Relaxed structures from a DFT study of these cases:
- Mn on Sc's site in Al3Sc (Pm-3m)
- Mn on Al's site in Al3Sc (Pm-3m)

They can include metastable forms and reference structures, such as a clean host or a free molecule. Learned potentials proposed many of the starting structures, and made any amorphous part.

A periodic cell (Al162MnSc53, net moment 3.5 μB), relaxed in r2SCAN:
216
Lattice="12.2612 0 12.2612 0 12.2612 12.2612 -12.2612 0 12.2612" pbc="T T T"
Mn 0 0 0
Al -2.003 0 2.003
Al 2.003 0 2.003
Al 0 2.003 2.003
Sc -4.083 0 4.083
Sc 0 0 4.102
Sc 4.083 0 4.083
Al -2.036 2.036 4.074
Al 2.036 2.036 4.074
Sc 0 4.083 4.083
Al -6.131 0 6.131
Al -2.045 0 6.127
Al 2.045 0 6.127
Al 6.131 0 6.131
Al -4.088 2.043 6.129
Al 0 2.045 6.127
Al 4.088 2.043 6.129
Al -2.043 4.088 6.129
Al 2.043 4.088 6.129
Al 0 6.131 6.131
Sc -8.178 0 8.178
Sc -4.088 0 8.173
Sc 0 0 8.17
Sc 4.088 0 8.173
Sc 8.178 0 8.178
Al -6.132 2.043 8.174
Al -2.045 2.045 8.173
Al 2.045 2.045 8.173
Al 6.132 2.043 8.174
Sc 0 4.088 8.173
Al -2.043 6.132 8.174
Al 2.043 6.132 8.174
Sc 0 8.178 8.178
Al -6.134 0 10.216
Al -2.045 0 10.217
Al 2.045 0 10.217
Al 6.134 0 10.216
Al -8.187 2.036 10.225
Al -4.088 2.045 10.217
Al 0 2.045 10.217
Al 4.088 2.045 10.217
Al 8.187 2.036 10.225
Al -6.132 4.088 10.218
Al -2.045 4.088 10.217
Al 2.045 4.088 10.217
Al 6.132 4.088 10.218
Al -4.088 6.132 10.218
Al 0 6.134 10.216
Al 4.088 6.132 10.218
Al -2.036 8.187 10.225
Al 2.036 8.187 10.225
Al -10.258 0 10.258
Al 10.258 0 10.258
Al 0 10.258 10.258
Sc -8.16 0 12.261
Sc -4.091 0 12.261
Sc 0 0 12.261
Sc 4.091 0 12.261
Sc 8.16 0 12.261
Al -10.258 2.003 12.261
Al -6.134 2.045 12.261
Al -2.045 2.045 12.261
Al 2.045 2.045 12.261
Al 6.134 2.045 12.261
Al 10.258 2.003 12.261
Sc -8.178 4.083 12.261
Sc -4.088 4.088 12.261
Sc 0 4.091 12.261
Sc 4.088 4.088 12.261
Sc 8.178 4.083 12.261
Al -6.131 6.131 12.261
Al -2.045 6.134 12.261
Al 2.045 6.134 12.261
Al 6.131 6.131 12.261
Sc -4.083 8.178 12.261
Sc 0 8.16 12.261
Sc 4.083 8.178 12.261
Al -2.003 10.258 12.261
Al 2.003 10.258 12.261
Al -6.134 0 14.306
Al -2.045 0 14.306
Al 2.045 0 14.306
Al 6.134 0 14.306
Al -8.187 2.036 14.297
Al -4.088 2.045 14.306
Al 0 2.045 14.306
Al 4.088 2.045 14.306
Al 8.187 2.036 14.297
Al -10.225 4.074 14.297
Al -6.132 4.088 14.304
Al -2.045 4.088 14.306
Al 2.045 4.088 14.306
Al 6.132 4.088 14.304
Al 10.225 4.074 14.297
Al -8.174 6.129 14.304
Al -4.088 6.132 14.304
Al 0 6.134 14.306
Al 4.088 6.132 14.304
Al 8.174 6.129 14.304
Al -6.129 8.174 14.304
Al -2.036 8.187 14.297
Al 2.036 8.187 14.297
Al 6.129 8.174 14.304
Al -4.074 10.225 14.297
Al 4.074 10.225 14.297
Al 0 10.258 14.265
Sc -4.088 0 16.349
Sc 4.088 0 16.349
Al -6.132 2.043 16.349
Al -2.045 2.045 16.349
Al 2.045 2.045 16.349
Al 6.132 2.043 16.349
Sc -8.183 4.079 16.34
Sc -4.088 4.088 16.349
Sc 0 4.088 16.349
Sc 4.088 4.088 16.349
Sc 8.183 4.079 16.34
Al -10.218 6.129 16.349
Al -6.131 6.131 16.346
Al -2.043 6.132 16.349
Al 2.043 6.132 16.349
Al 6.131 6.131 16.346
Al 10.218 6.129 16.349
Sc -8.173 8.173 16.349
Sc -4.079 8.183 16.34
Sc 0 8.178 16.344
Sc 4.079 8.183 16.34
Sc 8.173 8.173 16.349
Al -6.129 10.218 16.349
Al -2.036 10.225 16.335
Al 2.036 10.225 16.335
Al 6.129 10.218 16.349
Sc 0 0 16.352
Al -2.045 0 18.395
Al 2.045 0 18.395
Al -4.088 2.043 18.394
Al 0 2.045 18.395
Al 4.088 2.043 18.394
Al -6.131 4.084 18.392
Al -2.043 4.088 18.394
Al 2.043 4.088 18.394
Al 6.131 4.084 18.392
Al -8.177 6.131 18.392
Al -4.084 6.131 18.392
Al 0 6.131 18.392
Al 4.084 6.131 18.392
Al 8.177 6.131 18.392
Al -10.218 8.174 18.394
Al -6.131 8.177 18.392
Al -2.043 8.174 18.39
Al 2.043 8.174 18.39
Al 6.131 8.177 18.392
Al 10.218 8.174 18.394
Al -8.174 10.218 18.394
Al -4.088 10.218 18.39
Al 0 10.216 18.388
Al 4.088 10.218 18.39
Al 8.174 10.218 18.394
Sc 0 0 20.421
Al -2.036 2.036 20.449
Al 2.036 2.036 20.449
Sc -8.173 4.088 20.434
Sc -4.079 4.079 20.444
Sc 0 4.083 20.44
Sc 4.079 4.079 20.444
Sc 8.173 4.088 20.434
Al -6.131 6.131 20.438
Al -2.043 6.129 20.435
Al 2.043 6.129 20.435
Al 6.131 6.131 20.438
Sc -8.183 8.183 20.444
Sc -4.088 8.173 20.434
Sc 0 8.173 20.435
Sc 4.088 8.173 20.434
Sc 8.183 8.183 20.444
Al -10.225 10.225 20.449
Al -6.132 10.218 20.435
Al -2.045 10.217 20.434
Al 2.045 10.217 20.434
Al 6.132 10.218 20.435
Al 10.225 10.225 20.449
Al 0 2.003 22.519
Al -2.036 4.074 22.486
Al 2.036 4.074 22.486
Al -4.088 6.129 22.479
Al 0 6.127 22.478
Al 4.088 6.129 22.479
Al -6.132 8.174 22.479
Al -2.045 8.173 22.478
Al 2.045 8.173 22.478
Al 6.132 8.174 22.479
Al -8.187 10.225 22.486
Al -4.088 10.217 22.478
Al 0 10.217 22.478
Al 4.088 10.217 22.478
Al 8.187 10.225 22.486
Sc 0 4.102 24.522
Al -2.045 6.127 24.522
Al 2.045 6.127 24.522
Sc -4.088 8.173 24.522
Sc 0 8.17 24.522
Sc 4.088 8.173 24.522
Al -6.134 10.216 24.522
Al -2.045 10.217 24.522
Al 2.045 10.217 24.522
Al 6.134 10.216 24.522
Al 0 6.127 26.567
Al -2.045 8.173 26.567
Al 2.045 8.173 26.567
Al -4.088 10.217 26.567
Al 0 10.217 26.567
Al 4.088 10.217 26.567
Sc 0 8.173 28.61
Al -2.045 10.217 28.611
Al 2.045 10.217 28.611
Al 0 10.216 30.657

A periodic cell (Al161MnSc54, net moment 3.5 μB), relaxed in r2SCAN:
216
Lattice="12.2612 0 12.2612 0 12.2612 12.2612 -12.2612 0 12.2612" pbc="T T T"
Al -2.001 0.04 2.044
Al 2.001 0.04 2.044
Mn 0 2.044 2.044
Al -2.001 2.044 4.047
Al 2.001 2.044 4.047
Sc -4.086 0.002 4.085
Sc 4.086 0.002 4.085
Sc 0 4.12 4.12
Al -6.131 0.001 6.13
Al -2.047 0.004 6.13
Al 2.047 0.004 6.13
Al 6.131 0.001 6.13
Al -4.08 2.044 6.125
Al 0 2.044 6.127
Al 4.08 2.044 6.125
Al -2.047 4.083 6.13
Al 2.047 4.083 6.13
Al 0 6.138 6.138
Sc -8.175 0.001 8.175
Sc -4.087 0.001 8.173
Sc 0 0.001 8.173
Sc 4.087 0.001 8.173
Sc 8.175 0.001 8.175
Al -6.131 2.044 8.174
Al -2.044 2.044 8.178
Al 2.044 2.044 8.178
Al 6.131 2.044 8.174
Sc -4.087 4.087 8.173
Sc 0 4.086 8.173
Sc 4.087 4.087 8.173
Al -2.044 6.131 8.177
Al 2.044 6.131 8.177
Sc 0 8.174 8.174
Al -10.215 0.004 10.218
Al -6.13 0.001 10.218
Al -2.043 0 10.218
Al 2.043 0 10.218
Al 6.13 0.001 10.218
Al 10.215 0.004 10.218
Al -8.181 2.044 10.223
Al -4.086 2.044 10.218
Al 0 2.044 10.218
Al 4.086 2.044 10.218
Al 8.181 2.044 10.223
Al -6.13 4.086 10.218
Al -2.043 4.087 10.218
Al 2.043 4.087 10.218
Al 6.13 4.086 10.218
Al -4.087 6.13 10.218
Al 0 6.13 10.218
Al 4.087 6.13 10.218
Al -2.044 8.171 10.217
Al 2.044 8.171 10.217
Al 0 10.211 10.211
Sc 0 12.228 12.228
Sc -8.176 0.002 12.263
Sc -4.087 0 12.261
Sc 0 0 12.261
Sc 4.087 0 12.261
Sc 8.176 0.002 12.263
Al -10.26 2.044 12.301
Al -6.132 2.044 12.262
Al -2.043 2.044 12.262
Al 2.043 2.044 12.262
Al 6.132 2.044 12.262
Al 10.26 2.044 12.301
Sc -8.176 4.085 12.263
Sc -4.087 4.087 12.261
Sc 0 4.087 12.261
Sc 4.087 4.087 12.261
Sc 8.176 4.085 12.263
Al -6.13 6.13 12.262
Al -2.043 6.13 12.261
Al 2.043 6.13 12.261
Al 6.13 6.13 12.262
Sc -4.087 8.175 12.262
Sc 0 8.175 12.262
Sc 4.087 8.175 12.262
Al -2.047 10.218 12.265
Al 2.047 10.218 12.265
Al -6.132 0.001 14.305
Al -2.043 0.001 14.305
Al 2.043 0.001 14.305
Al 6.132 0.001 14.305
Al -8.173 2.044 14.305
Al -4.088 2.044 14.305
Al 0 2.044 14.305
Al 4.088 2.044 14.305
Al 8.173 2.044 14.305
Al -10.26 4.047 14.305
Al 10.26 4.047 14.305
Al -6.132 4.086 14.305
Al -2.043 4.086 14.305
Al 2.043 4.086 14.305
Al 6.132 4.086 14.305
Al -8.181 6.125 14.305
Al -4.086 6.131 14.305
Al 0 6.13 14.305
Al 4.086 6.131 14.305
Al 8.181 6.125 14.305
Al -6.131 8.174 14.305
Al -2.044 8.171 14.305
Al 2.044 8.171 14.305
Al 6.131 8.174 14.305
Al -4.08 10.223 14.305
Al 0 10.222 14.305
Al 4.08 10.223 14.305
Sc -4.087 0 16.348
Sc 0 0 16.349
Sc 4.087 0 16.348
Al -6.132 2.044 16.348
Al -2.043 2.044 16.348
Al 2.043 2.044 16.348
Al 6.132 2.044 16.348
Sc -8.176 4.085 16.346
Sc -4.087 4.087 16.348
Sc 0 4.087 16.349
Sc 4.087 4.087 16.348
Sc 8.176 4.085 16.346
Al -10.215 6.13 16.344
Al -6.13 6.13 16.347
Al -2.043 6.13 16.349
Al 2.043 6.13 16.349
Al 6.13 6.13 16.347
Al 10.215 6.13 16.344
Sc -8.175 8.173 16.348
Sc -4.087 8.175 16.348
Sc 0 8.175 16.347
Sc 4.087 8.175 16.348
Sc 8.175 8.173 16.348
Al -6.131 10.218 16.347
Al -2.047 10.218 16.344
Al 2.047 10.218 16.344
Al 6.131 10.218 16.347
Sc 0 12.228 16.381
Al -2.043 0 18.392
Al 2.043 0 18.392
Al -4.086 2.044 18.392
Al 0 2.044 18.391
Al 4.086 2.044 18.392
Al -6.13 4.086 18.391
Al -2.043 4.087 18.392
Al 2.043 4.087 18.392
Al 6.13 4.086 18.391
Al -8.172 6.13 18.391
Al -4.087 6.13 18.392
Al 0 6.13 18.391
Al 4.087 6.13 18.392
Al 8.172 6.13 18.391
Al -10.217 8.177 18.392
Al -6.131 8.174 18.391
Al -2.044 8.171 18.392
Al 2.044 8.171 18.392
Al 6.131 8.174 18.391
Al 10.217 8.177 18.392
Al -8.174 10.218 18.392
Al -4.089 10.218 18.391
Al 0 10.211 18.399
Al 4.089 10.218 18.391
Al 8.174 10.218 18.392
Sc 0 0.001 20.436
Al -2.044 2.044 20.432
Al 2.044 2.044 20.432
Sc -4.087 4.087 20.436
Sc 0 4.086 20.436
Sc 4.087 4.087 20.436
Al -6.131 6.13 20.435
Al -2.044 6.131 20.433
Al 2.044 6.131 20.433
Al 6.131 6.13 20.435
Sc -8.172 8.174 20.435
Sc -4.089 8.174 20.435
Sc 0 8.174 20.435
Sc 4.089 8.174 20.435
Sc 8.172 8.174 20.435
Al -10.217 10.217 20.433
Al -6.131 10.218 20.435
Al -2.044 10.217 20.438
Al 2.044 10.217 20.438
Al 6.131 10.218 20.435
Al 10.217 10.217 20.433
Al 0 2.044 22.483
Al -2.047 4.083 22.479
Al 2.047 4.083 22.479
Al -4.089 6.13 22.479
Al 0 6.138 22.472
Al 4.089 6.13 22.479
Al -6.131 8.174 22.48
Al -2.044 8.177 22.478
Al 2.044 8.177 22.478
Al 6.131 8.174 22.48
Al -8.172 10.218 22.479
Al -4.087 10.218 22.479
Al 0 10.218 22.48
Al 4.087 10.218 22.479
Al 8.172 10.218 22.479
Sc 0 4.12 24.49
Al -2.047 6.13 24.526
Al 2.047 6.13 24.526
Sc -4.087 8.173 24.523
Sc 0 8.173 24.524
Sc 4.087 8.173 24.523
Al -6.13 10.218 24.523
Al -2.043 10.218 24.522
Al 2.043 10.218 24.522
Al 6.13 10.218 24.523
Al 0 6.127 26.566
Al -2.044 8.178 26.566
Al 2.044 8.178 26.566
Al -4.086 10.218 26.566
Al 0 10.218 26.566
Al 4.086 10.218 26.566
Sc 0 8.173 28.608
Al -2.043 10.218 28.61
Al 2.043 10.218 28.61
Al 0 10.218 30.652
